Relaxed point defects in NbAlMg2O6 (R3)

Each is one defect in a periodic cell, named by the atoms that it adds and removes. Nearby atoms may have rearranged, and its site needn't be the most stable one. Unless it was free, the lattice is the bulk crystal's, which may come from another functional.

One O vacancy (Al8Mg16Nb8O47), relaxed in LDA:
79
Lattice="5.003 8.6654 0 5.003 -8.6654 0 0 5.7769 -9.116" pbc="T T T"
Mg 5.011 0.012 -8.834
Mg 2.544 4.329 -8.82
Mg 7.518 4.347 -8.807
Mg 5.012 8.674 -8.824
O 6.039 -1.481 -7.916
O 3.228 -0.129 -7.898
O 5.798 1.621 -7.895
O 3.534 2.841 -7.886
O 8.549 2.866 -7.884
O 5.723 4.197 -7.885
O 3.284 5.954 -7.879
O 6.007 7.201 -7.884
O 3.222 8.538 -7.895
O 5.793 10.286 -7.885
O 0.802 4.189 -7.837
O 8.237 5.97 -7.826
Nb 5.033 -2.893 -7.154
Nb 2.514 1.435 -7.088
Nb 7.521 1.461 -7.094
Nb 5.019 5.783 -7.086
Al 5.008 2.889 -6.563
Al 2.513 7.246 -6.593
Al 7.526 7.209 -6.542
Al 5.029 11.557 -6.542
O 4.158 -1.618 -5.725
O 6.863 0.065 -5.728
O 4.048 1.564 -5.72
O 1.646 2.689 -5.702
O 6.642 2.714 -5.727
O 4.342 4.387 -5.723
O 9.371 4.396 -5.731
O 6.528 5.906 -5.701
O 4.116 7.034 -5.714
O 6.86 8.714 -5.716
O 4.047 10.235 -5.718
Mg 5.02 -0.009 -4.906
Mg 2.518 4.304 -4.887
Mg 7.515 4.334 -4.903
Mg 5.011 8.661 -4.892
Mg 4.962 -2.882 -4.293
Mg 2.518 1.432 -4.26
Mg 7.516 1.444 -4.264
Mg 5.005 5.774 -4.263
O 6.021 -4.354 -3.352
O 5.802 -1.286 -3.353
O 3.207 -3.026 -3.332
O 3.531 -0.046 -3.326
O 8.529 -0.036 -3.324
O 0.725 1.307 -3.325
O 5.725 1.302 -3.331
O 3.285 3.062 -3.327
O 8.287 3.066 -3.336
O 6.021 4.294 -3.332
O 3.21 5.643 -3.343
O 5.782 7.395 -3.326
Nb 5.015 -5.769 -2.547
Nb 2.502 -1.444 -2.531
Nb 7.511 -1.44 -2.526
Nb 5.016 2.886 -2.536
Al 5.009 0.001 -2.005
Al 2.514 4.339 -2.006
Al 7.514 4.333 -2.005
Al 5.009 8.673 -1.996
O 4.145 -4.506 -1.175
O 6.864 -2.828 -1.16
O 4.048 -1.324 -1.167
O 1.64 -0.181 -1.161
O 6.639 -0.178 -1.165
O 4.353 1.502 -1.166
O 9.352 1.509 -1.165
O 1.541 3.019 -1.175
O 6.543 3.013 -1.166
O 4.143 4.158 -1.168
O 6.859 5.834 -1.16
O 4.048 7.353 -1.147
Mg 2.515 1.449 -0.35
Mg 5.021 -2.888 -0.336
Mg 7.512 1.45 -0.319
Mg 5.02 5.777 -0.328
